Relaxed structures from a DFT study of the reaction O-H* + Ir(acac)3 → O-Ir(acac)2* + Hacac (first ligand exchange) on hydroxylated α-Al2O3(0001), with 15.3 bridging OH per nm²

They can include metastable forms and reference structures, such as a clean host or a free molecule. Learned potentials proposed many of the starting structures, and made any amorphous part.

A slab (Al49C10H34IrO88), relaxed in r2SCAN+rVV10 with the first 35 atoms held:
182
Lattice="12.5758 0 0 -6.2879 10.891 0 0 0 27.5" pbc="T T F"
Al 0.001 0 6
Al 8.085 1.556 6
Al 3.594 3.112 6
Al -0.897 4.668 6
Al 7.187 6.224 6
Al 2.696 7.78 6
Al -1.796 9.335 6
O 11.002 0.59 6.137
O 1.299 1.069 6.137
O 3.871 1.453 6.137
O 6.511 2.146 6.137
O 9.383 2.625 6.137
O -0.621 3.009 6.137
O 2.019 3.702 6.137
O 4.892 4.181 6.137
O 7.464 4.565 6.137
O -2.472 5.258 6.137
O 0.401 5.737 6.137
O 2.972 6.121 6.137
O 5.612 6.814 6.137
O -4.091 7.293 6.137
O -1.519 7.677 6.137
O 1.121 8.369 6.137
O 3.994 8.848 6.137
O 6.565 9.233 6.137
O -3.37 9.925 6.137
O -0.498 10.404 6.137
O 2.074 10.789 6.137
Al 5.391 1.038 7.002
Al 0.899 2.594 7.002
Al 8.984 4.149 7.002
Al 4.492 5.705 7.002
Al 0.001 7.261 7.002
Al -4.491 8.817 7.002
Al 3.594 10.373 7.002
Al 2.694 0.521 7.276
Al 10.779 2.077 7.282
Al 6.29 3.632 7.282
Al 1.796 5.187 7.282
Al -2.694 6.739 7.283
Al 5.39 8.296 7.281
Al 0.901 9.854 7.28
O 4.276 0.068 8.273
O 6.791 0.558 8.28
O 9.599 0.93 8.28
O -0.215 1.62 8.279
O 2.298 2.11 8.281
O 5.108 2.487 8.28
O 7.868 3.176 8.282
O 10.38 3.672 8.279
O 0.611 4.044 8.277
O 3.381 4.735 8.275
O 5.894 5.227 8.277
O 8.699 5.601 8.278
O -1.115 6.288 8.28
O 1.398 6.781 8.278
O 4.208 7.156 8.278
O 6.969 7.849 8.285
O -3.096 8.345 8.278
O -0.282 8.713 8.274
O 2.481 9.398 8.282
O 4.995 9.889 8.28
O -4.778 10.269 8.278
Al 12.575 -0.001 9.134
Al 3.595 3.117 9.147
Al -1.792 9.34 9.123
Al 8.091 1.557 9.155
Al -0.904 4.668 9.165
Al 7.189 6.223 9.153
Al 2.695 7.771 9.157
Al 5.4 1.037 9.607
Al 0.895 2.61 9.611
Al 8.988 4.156 9.621
Al 4.488 5.703 9.612
Al -0.002 7.251 9.614
Al -4.487 8.813 9.618
Al 3.583 10.363 9.611
O 2.22 3.6 10.439
O -1.542 7.888 10.437
O 8.359 0.116 10.468
O 11.181 0.469 10.459
O 1.104 0.954 10.472
O 3.886 1.676 10.463
O 6.699 2.026 10.473
O 9.195 2.516 10.467
O -0.632 3.224 10.453
O 4.719 4.071 10.464
O 7.466 4.78 10.473
O -2.295 5.148 10.487
O 0.212 5.625 10.468
O 2.971 6.342 10.466
O 5.791 6.689 10.467
O 8.289 7.18 10.463
O 1.306 8.254 10.465
O 3.814 8.741 10.472
O 6.582 9.456 10.495
O -3.204 9.862 10.463
O -0.69 10.295 10.46
Al 2.698 0.579 11.33
Al 10.774 2.078 11.38
Al 6.299 3.614 11.396
Al 1.793 5.178 11.404
Al 5.391 8.275 11.395
Al 0.906 9.847 11.402
Al -2.719 6.764 11.461
Al -1.792 9.276 11.649
Al 8.064 1.564 11.734
Al 3.597 3.152 11.721
Al -0.917 4.697 11.744
Al 7.163 6.213 11.721
Al 2.671 7.789 11.732
Al 6.232 10.889 11.69
O 2.48 2.008 12.534
O 0.629 4.22 12.546
O -0.263 8.872 12.526
O 6.931 0.435 12.623
O 9.613 1.088 12.564
O -0.41 1.531 12.599
H 0.297 2.198 12.573
O 5.124 2.632 12.57
O 7.676 3.088 12.635
O -2.033 3.544 12.618
O 3.18 4.657 12.623
O 6.044 5.085 12.622
O 8.695 5.792 12.614
O -1.329 6.218 12.626
O 1.543 6.668 12.607
O 4.215 7.317 12.579
O 6.749 7.731 12.612
O -2.972 8.295 12.579
H 7.563 8.255 12.648
O 2.284 9.319 12.631
O 5.167 9.763 12.631
O -2.23 10.8 12.642
H 8.433 3.698 12.668
H 3.92 5.285 12.663
H -0.592 6.849 12.661
H 3.038 9.932 12.652
O -4.798 10.586 12.805
H 4.765 0.547 12.867
H 7.32 0.121 13.443
H 1.304 0.43 13.416
H 6.472 4.787 13.429
H 1.872 6.336 13.445
H 5.602 9.486 13.444
H 9.787 1.34 13.471
H 2.346 2.081 13.495
H 5.245 2.912 13.478
H -1.643 3.275 13.454
H 0.891 4.043 13.463
H 8.896 6.158 13.481
H 4.361 7.611 13.478
H -0.232 9.022 13.472
Ir -3.336 9.694 13.997
O 1.445 2.976 14.869
O -1.762 8.911 14.942
O -4.648 8.601 15.019
O 2.532 0.453 15.107
H -0.3 6.387 15.065
H 6.414 6.553 15.215
C -1.833 7.762 15.501
C -4.318 7.513 15.602
C -3.011 7.066 15.806
C -0.512 7.144 15.827
H 0.277 7.894 15.799
C 1.676 3.013 16.097
C 7.088 6.697 16.064
C 2.702 0.752 16.344
H -2.889 6.103 16.285
H 1.709 5.13 16.371
H 7.395 5.734 16.467
H 0.171 4.369 16.746
C 2.295 1.982 16.848
C 1.252 4.258 16.844
H -0.526 6.653 16.8
H 6.535 7.244 16.83
H -1.888 10.495 16.906
H -3.416 9.678 17.168
C -2.917 10.646 17.24
H 2.455 2.157 17.903
H 1.515 4.24 17.9
H 3.374 0.089 18.275

A slab (Al49C10H34IrO88), relaxed in r2SCAN+rVV10 with the first 35 atoms held:
182
Lattice="12.5758 0 0 -6.2879 10.891 0 0 0 27.5" pbc="T T F"
Al 0.001 0 6
Al 8.085 1.556 6
Al 3.594 3.112 6
Al -0.897 4.668 6
Al 7.187 6.224 6
Al 2.696 7.78 6
Al -1.796 9.335 6
O 11.002 0.59 6.137
O 1.299 1.069 6.137
O 3.871 1.453 6.137
O 6.511 2.146 6.137
O 9.383 2.625 6.137
O -0.621 3.009 6.137
O 2.019 3.702 6.137
O 4.892 4.181 6.137
O 7.464 4.565 6.137
O -2.472 5.258 6.137
O 0.401 5.737 6.137
O 2.972 6.121 6.137
O 5.612 6.814 6.137
O -4.091 7.293 6.137
O -1.519 7.677 6.137
O 1.121 8.369 6.137
O 3.994 8.848 6.137
O 6.565 9.233 6.137
O -3.37 9.925 6.137
O -0.498 10.404 6.137
O 2.074 10.789 6.137
Al 5.391 1.038 7.002
Al 0.899 2.594 7.002
Al 8.984 4.149 7.002
Al 4.492 5.705 7.002
Al 0.001 7.261 7.002
Al -4.491 8.817 7.002
Al 3.594 10.373 7.002
Al 2.695 0.523 7.281
Al 10.78 2.075 7.278
Al 6.288 3.631 7.283
Al 1.801 5.19 7.284
Al -2.694 6.741 7.275
Al 5.386 8.298 7.282
Al 0.903 9.853 7.281
O 4.27 0.066 8.295
O 6.787 0.556 8.272
O 9.602 0.931 8.275
O -0.213 1.62 8.273
O 2.301 2.122 8.289
O 5.096 2.483 8.297
O 7.868 3.177 8.271
O 10.381 3.677 8.266
O 0.624 4.046 8.281
O 3.37 4.734 8.288
O 5.887 5.225 8.275
O 8.696 5.603 8.27
O -1.114 6.292 8.273
O 1.403 6.785 8.279
O 4.205 7.155 8.284
O 6.97 7.847 8.28
O -3.09 8.334 8.27
O -0.277 8.712 8.277
O 2.483 9.399 8.282
O 4.997 9.891 8.281
O -4.773 10.269 8.284
Al 8.088 1.553 9.142
Al -0.895 4.672 9.136
Al 7.181 6.215 9.145
Al -1.783 9.317 9.141
Al 12.573 0.002 9.151
Al 3.587 3.127 9.184
Al 2.698 7.778 9.172
Al 5.392 1.045 9.612
Al 0.897 2.618 9.611
Al 8.982 4.154 9.597
Al 4.482 5.715 9.628
Al 0.016 7.253 9.617
Al -4.51 8.795 9.593
Al 3.595 10.366 9.615
O 6.709 2.035 10.439
O 9.196 2.522 10.445
O -0.65 3.227 10.419
O 7.468 4.795 10.445
O -3.181 9.768 10.443
O 8.366 0.121 10.457
O 11.196 0.479 10.465
O 1.126 0.992 10.46
O 3.827 1.678 10.513
O 2.212 3.563 10.535
O 4.695 4.079 10.463
O -2.295 5.158 10.45
O 0.215 5.63 10.456
O 2.962 6.325 10.487
O 5.807 6.72 10.457
O 8.311 7.187 10.455
O -1.505 7.905 10.466
O 1.313 8.255 10.475
O 3.813 8.746 10.475
O 6.591 9.477 10.488
O -0.683 10.304 10.47
Al 2.706 0.429 11.233
Al 10.767 2.081 11.36
Al 6.302 3.646 11.366
Al -2.683 6.753 11.38
Al 5.392 8.304 11.426
Al 0.923 9.849 11.388
Al 1.799 5.167 11.468
Al -0.02 0.052 11.738
Al 8.062 1.582 11.709
Al -0.937 4.691 11.679
Al 7.185 6.259 11.708
Al -1.793 9.366 11.727
Al 3.614 3.187 11.816
Al 2.694 7.772 11.758
H 4.821 0.661 12.521
O 9.605 1.102 12.549
O 5.194 2.617 12.464
O 0.57 4.153 12.478
O 6.025 5.149 12.531
O 4.051 0.062 12.561
O 6.95 0.449 12.605
O -0.439 1.586 12.613
H 0.244 2.279 12.632
O 7.684 3.117 12.598
O 10.502 3.57 12.58
H 8.442 3.726 12.611
O 8.721 5.784 12.559
O -1.315 6.212 12.618
O 1.527 6.666 12.631
H -0.538 6.798 12.637
O 4.237 7.379 12.621
O 6.807 7.78 12.623
O -2.942 8.256 12.602
H 7.582 8.362 12.648
O -0.273 8.903 12.583
O 2.28 9.317 12.629
O 5.169 9.797 12.619
O -4.718 10.657 12.585
O 3.165 4.662 12.727
H 4.396 6.42 12.682
H 3.042 9.919 12.659
H 1.707 0.211 13.424
H 7.35 0.16 13.428
O 2.746 2.313 13.43
H 5.391 2.767 13.397
H -1.669 3.282 13.401
H 0.638 4.369 13.423
H -2.573 7.971 13.441
H 9.792 1.355 13.452
H 6.198 4.954 13.451
H 8.856 6.033 13.472
H 1.861 6.432 13.504
H -0.073 9.128 13.49
H 5.483 9.436 13.452
H 3.313 1.574 13.696
Ir 3.055 3.996 14.666
O 5.007 3.538 14.845
H 7.584 3.312 14.878
O 1.096 4.452 14.873
H -1.151 5.39 14.955
H 4.138 8.26 15.068
C 5.808 4.277 15.531
O 3.234 5.816 15.463
C 7.128 3.631 15.821
H -1.664 3.896 15.759
C -1.013 4.772 15.843
C 4.364 6.312 15.791
C 5.562 5.593 15.919
C 0.417 4.323 15.954
C 4.334 7.786 16.036
H 6.96 2.736 16.424
H 7.798 4.302 16.356
H 6.397 6.128 16.351
H 5.273 8.156 16.44
O 3.123 3.239 16.556
H -1.321 5.315 16.737
H 3.509 8.045 16.702
C 0.885 3.795 17.15
C 2.167 3.279 17.39
H 0.183 3.767 17.973
H 2.297 1.6 18.696
C 2.476 2.677 18.731
H 3.527 2.832 18.969
H 1.85 3.097 19.516

A slab (Al49C10H34IrO88), relaxed in r2SCAN+rVV10 with the first 35 atoms held:
182
Lattice="12.5758 0 0 -6.2879 10.891 0 0 0 27.5" pbc="T T F"
Al 0.001 0 6
Al 8.085 1.556 6
Al 3.594 3.112 6
Al -0.897 4.668 6
Al 7.187 6.224 6
Al 2.696 7.78 6
Al -1.796 9.335 6
O 11.002 0.59 6.137
O 1.299 1.069 6.137
O 3.871 1.453 6.137
O 6.511 2.146 6.137
O 9.383 2.625 6.137
O -0.621 3.009 6.137
O 2.019 3.702 6.137
O 4.892 4.181 6.137
O 7.464 4.565 6.137
O -2.472 5.258 6.137
O 0.401 5.737 6.137
O 2.972 6.121 6.137
O 5.612 6.814 6.137
O -4.091 7.293 6.137
O -1.519 7.677 6.137
O 1.121 8.369 6.137
O 3.994 8.848 6.137
O 6.565 9.233 6.137
O -3.37 9.925 6.137
O -0.498 10.404 6.137
O 2.074 10.788 6.137
Al 5.39 1.038 7.002
Al 0.899 2.594 7.002
Al 8.984 4.149 7.002
Al 4.492 5.705 7.002
Al 0.001 7.261 7.002
Al -4.49 8.817 7.002
Al 3.594 10.373 7.002
Al 2.694 0.52 7.276
Al 10.779 2.077 7.282
Al 6.291 3.632 7.283
Al 1.796 5.187 7.282
Al -2.694 6.739 7.283
Al 5.39 8.296 7.282
Al 0.901 9.854 7.28
O 4.276 0.068 8.274
O 6.791 0.558 8.281
O 9.599 0.93 8.28
O -0.215 1.62 8.279
O 2.298 2.11 8.28
O 5.108 2.488 8.279
O 7.868 3.176 8.283
O 10.379 3.672 8.279
O 0.611 4.044 8.277
O 3.382 4.735 8.275
O 5.894 5.227 8.278
O 8.698 5.601 8.278
O -1.115 6.288 8.279
O 1.398 6.781 8.278
O 4.207 7.156 8.28
O 6.968 7.85 8.286
O -3.096 8.345 8.278
O -0.282 8.713 8.275
O 2.481 9.398 8.283
O 4.995 9.889 8.281
O -4.779 10.269 8.278
Al -0.001 0 9.136
Al 3.595 3.117 9.145
Al -1.793 9.34 9.123
Al 8.091 1.557 9.157
Al -0.905 4.668 9.164
Al 7.189 6.223 9.154
Al 2.695 7.772 9.158
Al 5.402 1.036 9.607
Al 0.895 2.611 9.611
Al 8.987 4.155 9.621
Al 4.488 5.703 9.612
Al -0.003 7.251 9.614
Al -4.488 8.813 9.618
Al 3.584 10.363 9.612
O 2.222 3.602 10.437
O -1.546 7.888 10.436
O 8.359 0.115 10.47
O 11.182 0.468 10.461
O 1.105 0.954 10.472
O 3.888 1.676 10.461
O 6.7 2.024 10.475
O 9.195 2.515 10.467
O -0.632 3.224 10.452
O 4.721 4.072 10.464
O 7.465 4.779 10.473
O -2.297 5.148 10.486
O 0.211 5.626 10.466
O 2.972 6.343 10.468
O 5.79 6.69 10.47
O 8.287 7.179 10.461
O 1.306 8.255 10.464
O 3.815 8.741 10.475
O 6.584 9.457 10.499
O -3.204 9.863 10.462
O -0.691 10.293 10.462
Al 2.701 0.579 11.329
Al 10.774 2.078 11.381
Al 6.301 3.613 11.398
Al 1.791 5.179 11.403
Al 5.393 8.276 11.4
Al 0.903 9.846 11.402
Al -2.724 6.763 11.459
Al 12.524 0 11.693
Al 8.064 1.562 11.735
Al 3.602 3.154 11.716
Al -0.917 4.698 11.743
Al 7.16 6.211 11.722
Al 2.673 7.79 11.732
Al -1.797 9.274 11.65
O 2.487 2.008 12.522
O 0.629 4.226 12.542
O -0.267 8.869 12.524
O 6.93 0.434 12.626
O 9.614 1.087 12.565
O -0.408 1.534 12.6
H 0.292 2.208 12.564
O 5.126 2.632 12.569
O 7.677 3.087 12.636
O -2.033 3.545 12.618
O 3.184 4.658 12.623
O 6.043 5.083 12.625
O 8.693 5.791 12.614
O -1.332 6.223 12.62
O 1.538 6.671 12.601
H -0.595 6.855 12.646
O 4.214 7.319 12.587
O 6.752 7.73 12.613
H 7.571 8.249 12.643
O -2.991 8.3 12.573
O 2.283 9.319 12.632
O 5.173 9.764 12.637
O -2.225 10.794 12.647
H 8.435 3.696 12.669
H 3.924 5.288 12.655
H 3.034 9.935 12.653
O -4.792 10.596 12.819
H 4.781 0.534 12.863
H 7.322 0.115 13.443
H 1.304 0.439 13.429
H 6.473 4.782 13.43
H 5.613 9.487 13.447
H 9.791 1.336 13.473
H 2.305 2.093 13.472
H 5.245 2.896 13.482
H -1.647 3.28 13.457
H 0.907 4.031 13.456
H 8.885 6.158 13.483
H 1.84 6.352 13.454
H 4.351 7.629 13.482
H -0.233 8.989 13.475
Ir -3.334 9.692 14.006
O 1.498 3.053 14.812
H -0.398 6.325 14.943
O -1.784 8.821 14.93
O -4.681 8.644 15.023
O 2.561 0.468 15.133
H 3.061 5.25 15.219
H 6.338 6.598 15.221
C -1.906 7.679 15.493
C 8.177 7.553 15.622
C 2.333 3.329 15.702
C -3.112 7.046 15.822
C -0.614 6.986 15.79
H 0.197 7.708 15.879
C 3.241 1.018 16.075
C 2.526 4.786 16.056
H 1.555 5.275 16.141
C 6.972 6.796 16.09
H -3.033 6.085 16.313
H -1.248 10.769 16.251
C 3.143 2.377 16.372
H 7.235 5.862 16.581
H -0.677 6.379 16.693
H 6.393 7.415 16.779
C 4.186 0.166 16.867
H 3.1 4.94 16.969
H 3.767 2.738 17.179
H -2.6 10.129 17.159
H 4.543 0.688 17.752

A slab (Al49C10H34IrO88), relaxed in r2SCAN+rVV10 with the first 35 atoms held:
182
Lattice="12.5758 0 0 -6.2879 10.891 0 0 0 27.5" pbc="T T F"
Al 0.001 0 6
Al 8.085 1.556 6
Al 3.594 3.112 6
Al -0.897 4.668 6
Al 7.187 6.224 6
Al 2.696 7.78 6
Al -1.796 9.335 6
O 11.002 0.59 6.137
O 1.299 1.069 6.137
O 3.871 1.453 6.137
O 6.511 2.146 6.137
O 9.383 2.625 6.137
O -0.621 3.009 6.137
O 2.019 3.702 6.137
O 4.892 4.181 6.137
O 7.464 4.565 6.137
O -2.472 5.258 6.137
O 0.401 5.737 6.137
O 2.972 6.121 6.137
O 5.612 6.814 6.137
O -4.091 7.293 6.137
O -1.519 7.677 6.137
O 1.121 8.369 6.137
O 3.994 8.848 6.137
O 6.565 9.233 6.137
O -3.37 9.925 6.137
O -0.498 10.404 6.137
O 2.074 10.789 6.137
Al 5.391 1.038 7.002
Al 0.899 2.594 7.002
Al 8.984 4.149 7.002
Al 4.492 5.705 7.002
Al 0.001 7.261 7.002
Al -4.491 8.817 7.002
Al 3.594 10.373 7.002
Al 2.694 0.518 7.283
Al 10.781 2.075 7.281
Al 6.29 3.629 7.282
Al 1.797 5.183 7.278
Al -2.694 6.744 7.284
Al 5.394 8.298 7.279
Al 0.896 9.857 7.278
O 4.273 0.068 8.275
O 6.787 0.561 8.279
O 9.594 0.934 8.279
O -0.226 1.626 8.273
O 2.295 2.122 8.281
O 5.11 2.497 8.282
O 7.873 3.176 8.287
O 10.387 3.665 8.292
O 0.608 4.043 8.28
O 3.388 4.733 8.274
O 5.895 5.221 8.287
O 8.706 5.595 8.288
O -1.116 6.288 8.288
O 1.397 6.778 8.276
O 4.214 7.157 8.271
O 6.973 7.835 8.282
O -3.093 8.336 8.281
O -0.293 8.714 8.273
O 2.48 9.405 8.268
O 4.99 9.894 8.273
O -4.778 10.259 8.268
Al 2.699 7.784 9.121
Al -6.288 10.89 9.136
Al 8.085 1.554 9.155
Al 3.599 3.116 9.159
Al -0.9 4.663 9.163
Al 7.197 6.217 9.159
Al -1.806 9.342 9.155
Al 5.381 1.045 9.613
Al 0.906 2.583 9.612
Al 8.986 4.142 9.627
Al 4.506 5.695 9.605
Al -0.012 7.274 9.604
Al -4.493 8.813 9.62
Al 3.586 10.374 9.606
O 1.069 0.928 10.409
O 3.864 1.682 10.438
O 2.206 3.664 10.438
O 2.989 6.345 10.431
O 1.305 8.29 10.415
O 3.808 8.736 10.45
O 8.358 0.124 10.464
O 11.166 0.464 10.469
O 6.696 2.038 10.475
O 9.214 2.52 10.49
O -0.581 3.222 10.521
O 4.681 4.088 10.517
O 7.463 4.777 10.482
O -2.273 5.12 10.497
O 0.201 5.61 10.459
O 5.803 6.684 10.474
O 8.308 7.175 10.477
O -1.518 7.9 10.472
O 6.548 9.422 10.46
O -3.202 9.82 10.473
O -0.695 10.308 10.463
Al 1.8 5.241 11.291
Al 2.632 0.575 11.425
Al 10.807 2.051 11.419
Al 6.27 3.62 11.414
Al -2.675 6.726 11.397
Al 5.385 8.257 11.391
Al 0.883 9.86 11.372
Al 8.072 1.582 11.725
Al 3.53 3.051 11.747
Al 7.177 6.226 11.734
Al 2.676 7.816 11.668
Al -1.851 9.382 11.72
Al 6.235 10.843 11.694
Al -0.871 4.66 11.768
O 2.268 2.058 12.435
O 1.47 6.691 12.386
O 4.179 7.277 12.546
O 4.029 0.003 12.627
O 6.95 0.446 12.618
O 9.606 1.1 12.59
O 5.095 2.631 12.571
O 7.659 3.093 12.648
H 1.201 3.294 12.566
O 6.037 5.103 12.637
O 8.722 5.747 12.586
O -1.276 6.191 12.638
H -0.537 6.824 12.62
O 6.759 7.74 12.641
O -2.927 8.203 12.623
O -0.299 8.91 12.584
O 2.268 9.313 12.609
O 5.105 9.721 12.598
H 3.028 9.922 12.631
O -4.807 10.424 12.578
H 4.747 0.657 12.668
O -0.422 1.446 12.653
H 0.473 1.842 12.714
O -1.951 3.524 12.681
H 8.395 3.728 12.669
H 7.495 8.375 12.68
O 0.776 4.21 12.758
O 3.192 4.613 12.814
H 3.952 5.234 12.855
H 1.603 6.631 13.338
H 1.598 0.021 13.396
H 7.377 0.162 13.429
H -2.493 7.927 13.435
H 5.514 9.458 13.426
H 9.763 1.393 13.487
H 5.225 2.771 13.509
H -1.497 3.216 13.471
H 6.435 4.796 13.455
H 8.878 6.042 13.483
H 4.287 7.52 13.466
H -0.193 9.293 13.456
Ir 2 4.471 14.564
O 1.868 2.475 14.804
O 2.176 6.496 14.775
H 2.024 9.011 14.799
H -3.257 10.777 14.753
H 1.41 0.137 15.454
C 2.706 1.83 15.493
C 2.471 0.354 15.574
C 1.593 7.146 15.718
C 2.014 8.579 15.805
O 3.417 4.692 15.949
O 0.668 4.312 16.04
C 3.842 2.356 16.146
H 3.042 8.622 16.178
C 4.109 3.696 16.374
H 1.376 9.153 16.475
H -3.463 10.83 16.518
H 4.503 1.639 16.614
H 5.916 4.791 16.644
C 0.652 6.632 16.605
C 0.229 5.302 16.709
H -1.747 4.655 17.13
C 5.282 4.109 17.214
H 0.216 7.333 17.303
H 5.87 3.254 17.539
C -0.85 4.937 17.686
H 4.928 4.657 18.09
H -0.541 4.068 18.266
H -1.093 5.761 18.353
